Relaxed surfaces of ZnO (P63mc)

Miller indices refer to the conventional cell with roughly a = 3.2 Å, c = 5.2 Å. A slab's termination, or an adsorbate's site, needn't be the most stable one. Unless it was free, the lattice is the bulk crystal's, which may come from another functional.

A (11-20) slab (12 O and 12 Zn atoms), relaxed in r2SCAN:
24
Lattice="5.2109 0 0 0 5.6038 0 0 0 22.0283" pbc="T T F"
O 1.944 0.969 6.965
O 4.549 4.634 6.965
Zn 0.116 0.718 7.205
Zn 2.721 4.885 7.205
Zn 2.583 1.907 8.535
Zn 5.189 3.697 8.535
O 4.557 1.844 8.591
O 1.952 3.76 8.591
Zn 5.189 0.919 10.235
O 1.958 0.952 10.187
Zn 2.584 4.685 10.235
O 4.563 4.652 10.187
O 4.563 1.85 11.841
Zn 2.584 1.883 11.793
Zn 5.189 3.72 11.793
O 1.958 3.754 11.841
O 1.952 0.958 13.437
O 4.557 4.646 13.437
Zn 5.189 0.895 13.494
Zn 2.583 4.709 13.494
Zn 2.721 2.083 14.823
Zn 0.116 3.52 14.823
O 4.549 1.833 15.063
O 1.944 3.771 15.063

A (11-20) slab with CO added as an adsorbate (1 C, 25 O and 24 Zn atoms), relaxed in r2SCAN with the first 24 atoms held:
50
Lattice="5.2109 5.6038 0 -5.2109 5.6038 0 0 0 22.0283" pbc="T T F"
O -0.662 4.634 5.715
O -3.267 6.573 5.715
O 1.944 6.573 5.715
O -0.662 10.238 5.715
Zn 0.116 0.718 5.955
Zn -2.49 4.885 5.955
Zn 2.721 4.885 5.955
Zn 0.116 6.322 5.955
O -0.654 1.844 7.341
Zn -0.022 3.697 7.285
O -3.259 3.76 7.341
O 1.952 3.76 7.341
O -0.654 7.448 7.341
Zn -2.628 7.51 7.285
Zn 2.583 7.51 7.285
Zn -0.022 9.301 7.285
O -0.648 4.652 8.937
O -3.253 6.556 8.937
O 1.958 6.556 8.937
O -0.648 10.256 8.937
Zn -0.021 0.919 8.985
Zn -2.627 4.685 8.985
Zn 2.584 4.685 8.985
Zn -0.021 6.522 8.985
Zn -2.624 7.49 10.535
Zn 2.583 7.493 10.535
O -0.648 1.864 10.587
Zn -0.029 3.739 10.553
O -3.248 3.759 10.593
O 1.952 3.753 10.592
O -0.648 7.453 10.591
Zn -0.02 9.325 10.564
Zn -0.033 0.901 12.227
Zn -2.639 4.713 12.249
O -0.652 4.665 12.205
Zn 2.59 4.709 12.227
O -3.266 6.573 12.186
O 1.959 6.558 12.177
O -0.65 10.256 12.183
Zn -0.014 6.536 12.262
Zn -2.456 7.691 13.538
Zn 2.689 7.722 13.542
Zn 0.121 3.51 13.562
O -0.687 1.828 13.815
O -3.29 3.789 13.815
O 1.955 3.772 13.822
O -0.629 7.496 13.814
Zn 0.033 9.295 13.787
C 4.304 4.769 15.35
O 3.809 5.237 16.243
